Relaxed structures from a DFT study of W at the coincidence interface of Mo(110) with Ti-terminated TiN(111)

They can include metastable forms and reference structures, such as a clean host or a free molecule. Learned potentials proposed many of the starting structures, and made any amorphous part.

A periodic cell (Mo83N39Ti52W), relaxed in r2SCAN with the first 40 atoms held:
175
Lattice="7.2762 2.5725 0 -1.819 12.8626 0 1.4082 1.3979 23.1221" pbc="T T T"
N 3.259 3.461 18.85
N 6.189 3.461 18.849
N 0.016 13.747 18.849
N 1.681 6.017 18.855
N 4.643 6.024 18.851
N 7.595 6.029 18.851
N 3.031 8.578 18.867
N 5.992 8.583 18.862
N 7.358 11.148 18.868
N 1.496 11.155 18.86
N 4.421 11.15 18.865
N 2.935 13.741 18.851
N 5.852 13.734 18.855
Ti 1.846 2.611 20.042
Ti 4.768 2.605 20.049
Ti 3.209 5.189 20.025
Ti 6.176 5.189 20.032
Ti 1.546 7.737 20.031
Ti 4.521 7.745 20.024
Ti 7.502 7.755 20.022
Ti 2.92 10.304 20.05
Ti 5.861 10.306 20.041
Ti -0.001 10.304 20.053
Ti 1.472 12.885 20.053
Ti 4.369 12.88 20.054
Ti 5.852 15.462 20.052
Mo 3.229 3.897 22.427
Mo 5.931 3.897 22.409
Mo 2.426 6.517 22.389
Mo 5.132 6.501 22.402
Mo 7.82 6.482 22.423
Mo 1.534 9.121 22.399
Mo 4.26 9.118 22.399
Mo 6.982 9.105 22.392
Mo 0.562 11.66 22.371
Mo 3.323 11.675 22.378
Mo 6.073 11.687 22.39
Mo -0.437 14.193 22.389
Mo 2.311 14.204 22.375
Mo 5.072 14.217 22.37
Mo 0.952 1.243 1.495
Mo 0.054 3.822 1.524
Mo 2.774 3.821 1.518
Mo 5.499 3.818 1.505
Mo 1.893 6.395 1.509
Mo 4.613 6.395 1.521
Mo 0.978 8.974 1.472
Mo 3.712 8.972 1.48
Mo 6.443 8.969 1.494
Mo 0.049 11.543 1.467
Mo 2.783 11.546 1.466
Mo 5.519 11.548 1.467
Mo 1.863 14.107 1.484
Mo 4.593 14.111 1.474
Mo 1.876 2.535 3.724
Mo 4.601 2.536 3.718
Mo 0.966 5.11 3.725
Mo 3.697 5.108 3.728
Mo 6.426 5.107 3.728
Mo 0.057 7.684 3.708
Mo 2.784 7.684 3.714
Mo 5.511 7.683 3.72
Mo -0.852 10.255 3.697
Mo 1.879 10.256 3.699
Mo 4.607 10.256 3.704
Mo 0.961 12.828 3.705
Mo 3.693 12.828 3.699
Mo 5.508 15.4 3.712
Mo 1.875 6.396 5.949
Mo 0.965 8.971 5.933
Mo 3.696 8.97 5.938
Mo 6.424 8.969 5.944
Mo 0.057 11.546 5.938
Mo 2.782 11.546 5.934
Mo 5.51 11.546 5.932
Mo 4.609 14.116 5.946
Mo 0.969 1.252 5.958
Mo 0.053 3.825 5.96
Mo 2.783 3.825 5.963
Mo 5.514 3.825 5.963
Mo 4.601 6.397 5.957
Mo 1.881 14.115 5.952
Mo 0.041 7.685 8.145
Mo -0.84 10.26 8.149
Mo 1.88 10.259 8.137
Mo 4.598 10.258 8.136
Mo 1.881 2.537 8.194
Mo 4.614 2.541 8.19
Mo 0.952 5.106 8.184
Mo 3.687 5.106 8.192
Mo 6.422 5.106 8.195
Mo 2.764 7.685 8.164
Mo 5.495 7.683 8.176
Mo 0.979 12.839 8.169
Mo 3.708 12.836 8.16
Mo 5.525 15.408 8.181
Mo 1.017 1.273 10.409
Mo 2.768 3.814 10.41
Mo 5.532 3.83 10.413
Mo 1.807 6.359 10.384
Mo 4.542 6.362 10.39
Mo 7.286 6.374 10.401
Mo 6.363 8.94 10.387
W 0.919 8.966 10.39
Mo 3.64 8.95 10.393
Mo 0.121 11.582 10.364
Mo 2.808 11.57 10.357
Mo 5.493 11.556 10.374
Mo 1.952 14.145 10.4
Mo 4.686 14.153 10.383
Ti 1.81 2.598 12.729
Ti 4.706 2.594 12.73
Ti 0.349 5.177 12.735
Ti 3.276 5.178 12.73
Ti 6.187 5.175 12.729
Ti 4.677 7.749 12.744
Ti 1.424 12.874 12.738
Ti 4.359 12.868 12.745
Ti 5.786 15.451 12.732
Ti 1.709 7.745 12.757
Ti 0.046 10.29 12.755
Ti 3.02 10.295 12.758
Ti 6.01 10.307 12.757
N 3.258 1.736 13.931
N 1.778 4.327 13.919
N 4.699 4.321 13.923
N 7.616 4.314 13.928
N 0.229 6.901 13.915
N 3.184 6.905 13.913
N 6.125 6.904 13.914
N 1.577 9.461 13.932
N 4.542 9.469 13.919
N 0.011 12.02 13.932
N 2.947 12.021 13.931
N 5.894 12.027 13.93
N 4.36 14.593 13.932
Ti 3.224 3.462 15.129
Ti 6.15 3.457 15.128
Ti 1.705 6.044 15.133
Ti 4.641 6.042 15.131
Ti 7.573 6.039 15.13
Ti 0.14 8.605 15.14
Ti 3.092 8.611 15.139
Ti 6.039 8.616 15.135
Ti 1.516 11.169 15.133
Ti 4.464 11.172 15.136
Ti -0.018 13.743 15.126
Ti 2.913 13.739 15.127
Ti 5.849 13.739 15.128
N 1.793 2.598 16.386
N 4.721 2.596 16.388
N 3.2 5.169 16.383
N 6.138 5.17 16.383
N 1.632 7.74 16.392
N 4.583 7.741 16.387
N 7.532 7.741 16.383
N 0.067 10.311 16.399
N 3.01 10.312 16.398
N 5.957 10.312 16.396
N 1.478 12.884 16.395
N 4.408 12.883 16.397
N 5.827 15.457 16.392
Ti 1.749 4.311 17.648
Ti 3.123 6.873 17.642
Ti 6.075 6.879 17.644
Ti 1.563 9.437 17.649
Ti 4.504 9.437 17.647
Ti 7.449 9.44 17.644
Ti 4.694 4.313 17.652
Ti 7.633 4.314 17.655
Ti 0.048 12.02 17.653
Ti 2.975 12.016 17.652
Ti 5.904 12.012 17.651
Ti 1.47 14.602 17.655
Ti 4.398 14.598 17.654

A periodic cell (Mo83N39Ti52W), relaxed in r2SCAN with the first 40 atoms held:
175
Lattice="7.2762 2.5725 0 -1.819 12.8626 0 1.4082 1.3979 23.1221" pbc="T T T"
N 3.259 3.461 18.85
N 6.189 3.461 18.849
N 0.016 13.747 18.849
N 1.681 6.017 18.855
N 4.643 6.024 18.851
N 7.595 6.029 18.851
N 3.031 8.578 18.867
N 5.992 8.583 18.862
N 7.358 11.148 18.868
N 1.496 11.155 18.86
N 4.421 11.15 18.865
N 2.935 13.741 18.851
N 5.852 13.734 18.855
Ti 1.846 2.611 20.042
Ti 4.768 2.605 20.049
Ti 3.209 5.189 20.025
Ti 6.176 5.189 20.032
Ti 1.546 7.737 20.031
Ti 4.521 7.745 20.024
Ti 7.502 7.755 20.022
Ti 2.92 10.304 20.05
Ti 5.861 10.306 20.041
Ti -0.001 10.304 20.053
Ti 1.472 12.885 20.053
Ti 4.369 12.88 20.054
Ti 5.852 15.462 20.052
Mo 3.229 3.897 22.427
Mo 5.931 3.897 22.409
Mo 2.426 6.517 22.389
Mo 5.132 6.501 22.402
Mo 7.82 6.482 22.423
Mo 1.534 9.121 22.399
Mo 4.26 9.118 22.399
Mo 6.982 9.105 22.392
Mo 0.562 11.66 22.371
Mo 3.323 11.675 22.378
Mo 6.073 11.687 22.39
Mo -0.437 14.193 22.389
Mo 2.311 14.204 22.375
Mo 5.072 14.217 22.37
Mo 0.952 1.242 1.495
Mo 0.054 3.821 1.524
Mo 2.774 3.82 1.518
Mo 5.499 3.817 1.505
Mo 1.893 6.394 1.508
Mo 4.613 6.394 1.521
Mo 0.978 8.973 1.473
Mo 3.712 8.971 1.48
Mo 6.443 8.968 1.493
Mo 0.049 11.542 1.467
Mo 2.783 11.546 1.466
Mo 5.519 11.547 1.467
Mo 1.863 14.106 1.484
Mo 4.593 14.11 1.474
Mo 1.876 2.533 3.724
Mo 4.601 2.534 3.718
Mo 0.966 5.108 3.725
Mo 3.696 5.106 3.727
Mo 6.426 5.106 3.728
Mo 0.057 7.683 3.708
Mo 2.783 7.682 3.715
Mo 5.511 7.682 3.719
Mo -0.852 10.254 3.698
Mo 1.878 10.254 3.699
Mo 4.607 10.255 3.703
Mo 0.961 12.826 3.705
Mo 3.693 12.826 3.699
Mo 5.507 15.398 3.712
Mo 1.875 6.394 5.949
Mo 0.965 8.969 5.934
Mo 3.695 8.968 5.938
Mo 6.424 8.967 5.942
Mo 0.057 11.543 5.939
Mo 2.783 11.544 5.935
Mo 5.51 11.543 5.932
Mo 4.608 14.114 5.945
Mo 0.97 1.25 5.958
Mo 0.053 3.822 5.959
Mo 2.781 3.823 5.964
Mo 5.513 3.823 5.962
Mo 4.601 6.394 5.954
Mo 1.881 14.113 5.952
Mo 0.04 7.683 8.146
Mo -0.841 10.259 8.147
Mo 1.88 10.256 8.138
Mo 4.6 10.255 8.139
Mo 1.881 2.534 8.194
Mo 4.613 2.538 8.19
Mo 0.95 5.105 8.187
Mo 3.686 5.103 8.191
Mo 6.422 5.102 8.193
Mo 2.764 7.682 8.161
Mo 5.492 7.677 8.171
Mo 0.979 12.835 8.171
Mo 3.709 12.833 8.16
Mo 5.526 15.405 8.181
Mo 1.021 1.268 10.41
Mo 2.768 3.813 10.41
Mo 5.532 3.828 10.413
Mo 1.809 6.357 10.385
Mo 4.542 6.361 10.389
Mo 7.286 6.37 10.4
Mo 3.634 8.949 10.393
W 6.357 8.932 10.386
Mo 0.913 8.957 10.393
Mo 0.124 11.579 10.363
Mo 2.813 11.572 10.357
Mo 5.497 11.551 10.375
Mo 1.954 14.143 10.401
Mo 4.688 14.153 10.382
Ti 1.81 2.599 12.729
Ti 4.705 2.594 12.73
Ti 0.347 5.181 12.732
Ti 3.276 5.179 12.729
Ti 6.186 5.174 12.729
Ti 4.681 7.75 12.739
Ti 1.423 12.874 12.736
Ti 4.359 12.869 12.746
Ti 5.786 15.451 12.731
Ti 1.711 7.745 12.756
Ti 0.043 10.293 12.756
Ti 3.022 10.298 12.76
Ti 6.007 10.307 12.762
N 3.258 1.736 13.931
N 1.777 4.329 13.918
N 4.699 4.322 13.923
N 7.616 4.315 13.928
N 0.23 6.903 13.916
N 3.185 6.906 13.911
N 6.125 6.905 13.914
N 1.577 9.462 13.928
N 4.542 9.468 13.92
N 0.01 12.02 13.933
N 2.946 12.023 13.932
N 5.894 12.029 13.932
N 4.359 14.594 13.933
Ti 3.224 3.463 15.128
Ti 6.15 3.458 15.128
Ti 1.704 6.044 15.133
Ti 4.64 6.043 15.13
Ti 7.573 6.04 15.129
Ti 0.14 8.607 15.141
Ti 3.092 8.611 15.139
Ti 6.038 8.616 15.136
Ti 1.516 11.169 15.133
Ti 4.464 11.173 15.137
Ti -0.019 13.743 15.126
Ti 2.912 13.74 15.127
Ti 5.849 13.74 15.129
N 1.793 2.598 16.385
N 4.721 2.597 16.389
N 3.199 5.17 16.382
N 6.137 5.171 16.382
N 1.632 7.74 16.391
N 4.583 7.741 16.387
N 7.532 7.742 16.383
N 0.067 10.312 16.399
N 3.01 10.312 16.398
N 5.957 10.313 16.396
N 1.478 12.884 16.395
N 4.408 12.884 16.398
N 5.827 15.458 16.392
Ti 1.748 4.311 17.648
Ti 3.123 6.874 17.642
Ti 6.075 6.879 17.643
Ti 1.563 9.437 17.649
Ti 4.503 9.437 17.647
Ti 7.449 9.44 17.644
Ti 4.693 4.314 17.651
Ti 7.632 4.314 17.655
Ti 0.048 12.02 17.653
Ti 2.974 12.016 17.652
Ti 5.904 12.012 17.651
Ti 1.47 14.603 17.656
Ti 4.398 14.598 17.655

A periodic cell (Mo83N39Ti52W), relaxed in r2SCAN with the first 40 atoms held:
175
Lattice="7.2762 2.5725 0 -1.819 12.8626 0 1.4082 1.3979 23.1221" pbc="T T T"
N 3.259 3.461 18.85
N 6.189 3.461 18.849
N 0.016 13.747 18.849
N 1.681 6.017 18.855
N 4.643 6.024 18.851
N 7.595 6.029 18.851
N 3.031 8.578 18.867
N 5.992 8.583 18.862
N 7.358 11.148 18.868
N 1.496 11.155 18.86
N 4.421 11.15 18.865
N 2.935 13.741 18.851
N 5.852 13.734 18.855
Ti 1.846 2.611 20.042
Ti 4.768 2.605 20.049
Ti 3.209 5.189 20.025
Ti 6.176 5.189 20.032
Ti 1.546 7.737 20.031
Ti 4.521 7.745 20.024
Ti 7.502 7.755 20.022
Ti 2.92 10.304 20.05
Ti 5.861 10.306 20.041
Ti -0.001 10.304 20.053
Ti 1.472 12.885 20.053
Ti 4.369 12.88 20.054
Ti 5.852 15.462 20.052
Mo 3.229 3.897 22.427
Mo 5.931 3.897 22.409
Mo 2.426 6.517 22.389
Mo 5.132 6.501 22.402
Mo 7.82 6.482 22.423
Mo 1.534 9.121 22.399
Mo 4.26 9.118 22.399
Mo 6.982 9.105 22.392
Mo 0.562 11.66 22.371
Mo 3.323 11.675 22.378
Mo 6.073 11.687 22.39
Mo -0.437 14.193 22.389
Mo 2.311 14.204 22.375
Mo 5.072 14.217 22.37
Mo 0.953 1.243 1.495
Mo 0.056 3.822 1.524
Mo 2.774 3.82 1.517
Mo 5.5 3.818 1.506
Mo 1.894 6.394 1.509
Mo 4.613 6.394 1.521
Mo 0.979 8.974 1.472
Mo 3.713 8.971 1.481
Mo 6.444 8.968 1.493
Mo 0.05 11.542 1.468
Mo 2.784 11.547 1.465
Mo 5.519 11.548 1.467
Mo 1.864 14.107 1.484
Mo 4.594 14.111 1.474
Mo 1.877 2.534 3.725
Mo 4.602 2.536 3.718
Mo 0.967 5.109 3.725
Mo 3.697 5.108 3.728
Mo 6.427 5.107 3.728
Mo 0.059 7.684 3.707
Mo 2.785 7.684 3.714
Mo 5.512 7.683 3.719
Mo -0.85 10.255 3.697
Mo 1.88 10.256 3.699
Mo 4.608 10.256 3.703
Mo 0.963 12.828 3.705
Mo 3.695 12.828 3.7
Mo 5.509 15.399 3.712
Mo 0.967 8.972 5.933
Mo 3.697 8.969 5.938
Mo 6.426 8.968 5.942
Mo 0.059 11.546 5.938
Mo 2.784 11.546 5.934
Mo 5.514 11.545 5.934
Mo 4.61 14.116 5.945
Mo 0.971 1.252 5.959
Mo 0.055 3.823 5.96
Mo 2.785 3.825 5.963
Mo 5.515 3.825 5.963
Mo 1.876 6.397 5.951
Mo 4.603 6.396 5.955
Mo 1.883 14.115 5.952
W 0.044 7.685 8.149
Mo -0.838 10.263 8.147
Mo 1.882 10.258 8.139
Mo 4.599 10.258 8.136
Mo 1.884 2.535 8.195
Mo 4.617 2.54 8.191
Mo 0.954 5.105 8.184
Mo 3.69 5.105 8.193
Mo 6.424 5.106 8.195
Mo 2.769 7.684 8.161
Mo 5.498 7.683 8.176
Mo 0.982 12.837 8.171
Mo 3.71 12.836 8.161
Mo 5.528 15.408 8.182
Mo 1.022 1.271 10.411
Mo 2.769 3.814 10.41
Mo 5.533 3.829 10.413
Mo 1.806 6.359 10.383
Mo 4.54 6.361 10.39
Mo 7.287 6.371 10.402
Mo 6.357 8.934 10.386
Mo 0.926 8.968 10.392
Mo 3.639 8.95 10.393
Mo 0.13 11.584 10.365
Mo 2.822 11.575 10.357
Mo 5.506 11.555 10.372
Mo 1.958 14.145 10.402
Mo 4.694 14.153 10.384
Ti 1.81 2.598 12.729
Ti 4.706 2.594 12.73
Ti 0.349 5.177 12.736
Ti 3.276 5.178 12.729
Ti 6.186 5.175 12.729
Ti 4.677 7.748 12.744
Ti 1.423 12.874 12.736
Ti 4.358 12.868 12.745
Ti 5.786 15.451 12.731
Ti 1.709 7.742 12.756
Ti 0.042 10.294 12.756
Ti 3.021 10.296 12.759
Ti 6.006 10.307 12.76
N 3.257 1.736 13.932
N 1.777 4.327 13.919
N 4.699 4.322 13.924
N 7.616 4.315 13.928
N 0.228 6.902 13.914
N 3.183 6.905 13.912
N 6.124 6.904 13.914
N 1.575 9.461 13.928
N 4.541 9.468 13.92
N 0.01 12.02 13.933
N 2.946 12.022 13.932
N 5.893 12.028 13.931
N 4.359 14.594 13.933
Ti 3.224 3.462 15.129
Ti 6.149 3.458 15.128
Ti 1.704 6.044 15.133
Ti 4.64 6.043 15.131
Ti 7.572 6.039 15.13
Ti 0.139 8.605 15.14
Ti 3.091 8.611 15.139
Ti 6.038 8.616 15.135
Ti 1.515 11.168 15.133
Ti 4.463 11.173 15.136
Ti -0.019 13.742 15.127
Ti 2.912 13.74 15.127
Ti 5.848 13.739 15.129
N 1.793 2.598 16.386
N 4.72 2.596 16.389
N 3.199 5.17 16.383
N 6.137 5.17 16.383
N 1.631 7.74 16.391
N 4.582 7.741 16.386
N 7.531 7.741 16.384
N 0.067 10.311 16.399
N 3.009 10.312 16.398
N 5.956 10.312 16.396
N 1.477 12.884 16.395
N 4.407 12.883 16.398
N 5.827 15.458 16.392
Ti 1.748 4.311 17.648
Ti 3.123 6.873 17.642
Ti 6.075 6.879 17.643
Ti 1.563 9.437 17.649
Ti 4.503 9.437 17.647
Ti 7.449 9.44 17.644
Ti 4.694 4.313 17.651
Ti 7.632 4.314 17.655
Ti 0.048 12.02 17.654
Ti 2.975 12.016 17.652
Ti 5.904 12.012 17.651
Ti 1.47 14.602 17.655
Ti 4.398 14.598 17.655

A periodic cell (Mo83N39Ti52W), relaxed in r2SCAN with the first 40 atoms held:
175
Lattice="7.2762 2.5725 0 -1.819 12.8626 0 1.4082 1.3979 23.1221" pbc="T T T"
N 3.259 3.461 18.85
N 6.189 3.461 18.849
N 0.016 13.747 18.849
N 1.681 6.017 18.855
N 4.643 6.024 18.851
N 7.595 6.029 18.851
N 3.031 8.578 18.867
N 5.992 8.583 18.862
N 7.358 11.148 18.868
N 1.496 11.155 18.86
N 4.421 11.15 18.865
N 2.935 13.741 18.851
N 5.852 13.734 18.855
Ti 1.846 2.611 20.042
Ti 4.768 2.605 20.049
Ti 3.209 5.189 20.025
Ti 6.176 5.189 20.032
Ti 1.546 7.737 20.031
Ti 4.521 7.745 20.024
Ti 7.502 7.755 20.022
Ti 2.92 10.304 20.05
Ti 5.861 10.306 20.041
Ti -0.001 10.304 20.053
Ti 1.472 12.885 20.053
Ti 4.369 12.88 20.054
Ti 5.852 15.462 20.052
Mo 3.229 3.897 22.427
Mo 5.931 3.897 22.409
Mo 2.426 6.517 22.389
Mo 5.132 6.501 22.402
Mo 7.82 6.482 22.423
Mo 1.534 9.121 22.399
Mo 4.26 9.118 22.399
Mo 6.982 9.105 22.392
Mo 0.562 11.66 22.371
Mo 3.323 11.675 22.378
Mo 6.073 11.687 22.39
Mo -0.437 14.193 22.389
Mo 2.311 14.204 22.375
Mo 5.072 14.217 22.37
Mo 0.953 1.243 1.495
Mo 0.056 3.823 1.524
Mo 2.775 3.821 1.518
Mo 5.5 3.819 1.505
Mo 1.894 6.395 1.509
Mo 4.614 6.395 1.521
Mo 0.979 8.974 1.472
Mo 3.713 8.972 1.48
Mo 6.444 8.969 1.494
Mo 0.05 11.543 1.467
Mo 2.784 11.547 1.465
Mo 5.52 11.548 1.467
Mo 1.864 14.107 1.484
Mo 4.594 14.111 1.474
Mo 1.878 2.535 3.724
Mo 4.602 2.536 3.717
Mo 0.968 5.11 3.725
Mo 3.699 5.109 3.728
Mo 6.428 5.108 3.727
Mo 0.059 7.684 3.708
Mo 2.785 7.684 3.714
Mo 5.514 7.684 3.72
Mo -0.85 10.256 3.698
Mo 1.88 10.256 3.699
Mo 4.609 10.256 3.703
Mo 0.963 12.828 3.704
Mo 3.695 12.828 3.699
Mo 5.509 15.4 3.712
Mo 1.877 6.397 5.95
Mo 0.967 8.972 5.934
Mo 3.698 8.97 5.939
Mo 6.427 8.97 5.944
Mo 0.059 11.546 5.939
Mo 2.785 11.545 5.933
Mo 5.513 11.546 5.932
Mo 4.61 14.118 5.947
Mo 0.972 1.253 5.957
Mo 0.055 3.825 5.96
Mo 2.786 3.825 5.965
Mo 5.516 3.826 5.961
Mo 4.604 6.399 5.955
Mo 1.883 14.115 5.951
Mo 0.044 7.686 8.146
Mo -0.835 10.261 8.149
Mo 1.884 10.259 8.138
Mo 4.603 10.257 8.136
Mo 1.882 2.537 8.195
W 4.617 2.541 8.191
Mo 0.952 5.108 8.186
Mo 3.688 5.109 8.191
Mo 6.422 5.106 8.195
Mo 2.767 7.686 8.161
Mo 5.497 7.683 8.175
Mo 0.985 12.839 8.171
Mo 3.713 12.834 8.16
Mo 5.53 15.408 8.181
Mo 1.021 1.271 10.411
Mo 2.771 3.814 10.409
Mo 5.533 3.833 10.414
Mo 1.808 6.359 10.384
Mo 4.541 6.365 10.391
Mo 7.287 6.374 10.401
Mo 6.361 8.937 10.386
Mo 0.923 8.966 10.391
Mo 3.639 8.95 10.393
Mo 0.128 11.582 10.364
Mo 2.82 11.571 10.358
Mo 5.503 11.556 10.374
Mo 1.956 14.142 10.404
Mo 4.69 14.154 10.383
Ti 1.81 2.598 12.729
Ti 4.705 2.593 12.731
Ti 0.349 5.177 12.734
Ti 3.276 5.178 12.73
Ti 6.187 5.175 12.729
Ti 4.676 7.748 12.745
Ti 1.422 12.873 12.737
Ti 4.358 12.868 12.745
Ti 5.786 15.451 12.731
Ti 1.709 7.744 12.755
Ti 0.042 10.293 12.755
Ti 3.021 10.296 12.76
Ti 6.006 10.306 12.76
N 3.257 1.736 13.931
N 1.777 4.327 13.919
N 4.698 4.322 13.923
N 7.616 4.314 13.928
N 0.228 6.902 13.914
N 3.182 6.905 13.912
N 6.124 6.904 13.914
N 1.575 9.461 13.928
N 4.54 9.468 13.921
N 0.009 12.02 13.933
N 2.946 12.022 13.932
N 5.893 12.028 13.931
N 4.359 14.593 13.932
Ti 3.224 3.462 15.129
Ti 6.149 3.457 15.128
Ti 1.703 6.044 15.133
Ti 4.64 6.042 15.131
Ti 7.572 6.039 15.13
Ti 0.139 8.605 15.139
Ti 3.09 8.611 15.138
Ti 6.038 8.615 15.136
Ti 1.515 11.169 15.133
Ti 4.463 11.172 15.137
Ti -0.019 13.743 15.127
Ti 2.911 13.739 15.127
Ti 5.848 13.739 15.129
N 1.793 2.598 16.385
N 4.72 2.596 16.389
N 3.199 5.17 16.383
N 6.137 5.17 16.383
N 1.631 7.74 16.392
N 4.582 7.741 16.387
N 7.531 7.741 16.384
N 0.067 10.311 16.399
N 3.009 10.312 16.398
N 5.956 10.312 16.396
N 1.477 12.884 16.395
N 4.408 12.883 16.398
N 5.827 15.458 16.392
Ti 1.748 4.311 17.648
Ti 3.123 6.873 17.642
Ti 6.075 6.879 17.643
Ti 1.563 9.437 17.649
Ti 4.503 9.437 17.647
Ti 7.449 9.44 17.644
Ti 4.693 4.313 17.652
Ti 7.632 4.314 17.655
Ti 0.048 12.02 17.653
Ti 2.974 12.016 17.652
Ti 5.904 12.012 17.651
Ti 1.47 14.602 17.655
Ti 4.398 14.598 17.655

A periodic cell (Mo83N39Ti52W), relaxed in r2SCAN with the first 40 atoms held:
175
Lattice="7.2762 2.5725 0 -1.819 12.8626 0 1.4082 1.3979 23.1221" pbc="T T T"
N 3.259 3.461 18.85
N 6.189 3.461 18.849
N 0.016 13.747 18.849
N 1.681 6.017 18.855
N 4.643 6.024 18.851
N 7.595 6.029 18.851
N 3.031 8.578 18.867
N 5.992 8.583 18.862
N 7.358 11.148 18.868
N 1.496 11.155 18.86
N 4.421 11.15 18.865
N 2.935 13.741 18.851
N 5.852 13.734 18.855
Ti 1.846 2.611 20.042
Ti 4.768 2.605 20.049
Ti 3.209 5.189 20.025
Ti 6.176 5.189 20.032
Ti 1.546 7.737 20.031
Ti 4.521 7.745 20.024
Ti 7.502 7.755 20.022
Ti 2.92 10.304 20.05
Ti 5.861 10.306 20.041
Ti -0.001 10.304 20.053
Ti 1.472 12.885 20.053
Ti 4.369 12.88 20.054
Ti 5.852 15.462 20.052
Mo 3.229 3.897 22.427
Mo 5.931 3.897 22.409
Mo 2.426 6.517 22.389
Mo 5.132 6.501 22.402
Mo 7.82 6.482 22.423
Mo 1.534 9.121 22.399
Mo 4.26 9.118 22.399
Mo 6.982 9.105 22.392
Mo 0.562 11.66 22.371
Mo 3.323 11.675 22.378
Mo 6.073 11.687 22.39
Mo -0.437 14.193 22.389
Mo 2.311 14.204 22.375
Mo 5.072 14.217 22.37
Mo 0.953 1.243 1.495
Mo 0.055 3.822 1.524
Mo 2.775 3.82 1.518
Mo 5.5 3.818 1.505
Mo 1.894 6.394 1.508
Mo 4.614 6.395 1.521
Mo 0.979 8.974 1.472
Mo 3.713 8.971 1.48
Mo 6.444 8.969 1.493
Mo 0.05 11.543 1.467
Mo 2.784 11.546 1.465
Mo 5.52 11.548 1.467
Mo 1.864 14.107 1.484
Mo 4.594 14.111 1.474
Mo 1.878 2.535 3.724
Mo 4.602 2.536 3.719
Mo 0.967 5.11 3.725
Mo 3.698 5.108 3.728
Mo 6.428 5.107 3.728
Mo 0.059 7.684 3.708
Mo 2.785 7.683 3.713
Mo 5.513 7.683 3.72
Mo -0.849 10.256 3.696
Mo 1.881 10.255 3.699
Mo 4.609 10.256 3.702
Mo 0.964 12.828 3.706
Mo 3.695 12.828 3.699
Mo 5.51 15.4 3.712
Mo 1.878 6.396 5.949
Mo 0.968 8.971 5.933
Mo 3.698 8.969 5.937
Mo 6.426 8.97 5.945
Mo 0.06 11.545 5.939
Mo 2.787 11.545 5.936
Mo 5.514 11.546 5.931
Mo 4.612 14.118 5.944
Mo 0.972 1.253 5.959
Mo 0.056 3.825 5.96
Mo 2.785 3.825 5.963
Mo 5.516 3.825 5.963
Mo 4.604 6.395 5.955
Mo 1.883 14.116 5.952
Mo 0.047 7.686 8.146
Mo -0.838 10.26 8.149
Mo 1.883 10.259 8.138
W 4.603 10.258 8.14
Mo 1.884 2.537 8.195
Mo 4.617 2.542 8.191
Mo 0.956 5.107 8.186
Mo 3.689 5.106 8.192
Mo 6.426 5.105 8.195
Mo 2.771 7.686 8.162
Mo 5.499 7.68 8.174
Mo 0.982 12.838 8.172
Mo 3.712 12.838 8.159
Mo 5.53 15.407 8.182
Mo 1.023 1.271 10.411
Mo 2.769 3.815 10.41
Mo 5.535 3.829 10.413
Mo 1.808 6.357 10.384
Mo 4.542 6.36 10.391
Mo 7.288 6.372 10.402
Mo 3.639 8.948 10.393
Mo 6.359 8.938 10.384
Mo 0.926 8.966 10.391
Mo 0.132 11.584 10.364
Mo 2.824 11.574 10.356
Mo 5.508 11.559 10.374
Mo 1.959 14.146 10.402
Mo 4.695 14.155 10.384
Ti 1.81 2.598 12.729
Ti 4.706 2.594 12.73
Ti 0.348 5.178 12.734
Ti 3.276 5.178 12.73
Ti 6.186 5.175 12.729
Ti 4.676 7.747 12.745
Ti 1.422 12.874 12.735
Ti 4.357 12.87 12.746
Ti 5.786 15.452 12.731
Ti 1.708 7.744 12.754
Ti 0.04 10.293 12.755
Ti 3.019 10.298 12.76
Ti 6.005 10.304 12.761
N 3.257 1.736 13.932
N 1.777 4.328 13.919
N 4.698 4.322 13.924
N 7.616 4.315 13.928
N 0.228 6.902 13.914
N 3.182 6.905 13.912
N 6.124 6.904 13.914
N 1.575 9.461 13.928
N 4.539 9.468 13.92
N 0.009 12.02 13.933
N 2.945 12.022 13.932
N 5.893 12.027 13.931
N 4.359 14.594 13.933
Ti 3.224 3.463 15.129
Ti 6.149 3.458 15.128
Ti 1.703 6.044 15.133
Ti 4.64 6.042 15.131
Ti 7.572 6.039 15.13
Ti 0.139 8.605 15.139
Ti 3.09 8.611 15.138
Ti 6.037 8.615 15.136
Ti 1.514 11.169 15.132
Ti 4.463 11.172 15.136
Ti -0.019 13.743 15.126
Ti 2.911 13.74 15.127
Ti 5.847 13.739 15.129
N 1.793 2.598 16.385
N 4.72 2.597 16.389
N 3.199 5.17 16.383
N 6.137 5.17 16.383
N 1.631 7.74 16.391
N 4.582 7.741 16.387
N 7.531 7.741 16.384
N 0.067 10.311 16.399
N 3.009 10.312 16.398
N 5.956 10.313 16.396
N 1.477 12.884 16.395
N 4.407 12.883 16.398
N 5.827 15.458 16.392
Ti 1.748 4.311 17.648
Ti 3.122 6.874 17.642
Ti 6.075 6.879 17.643
Ti 1.563 9.437 17.649
Ti 4.503 9.437 17.647
Ti 7.449 9.44 17.644
Ti 4.693 4.313 17.652
Ti 7.632 4.314 17.654
Ti 0.047 12.02 17.653
Ti 2.974 12.016 17.652
Ti 5.904 12.012 17.651
Ti 1.47 14.602 17.656
Ti 4.398 14.598 17.655
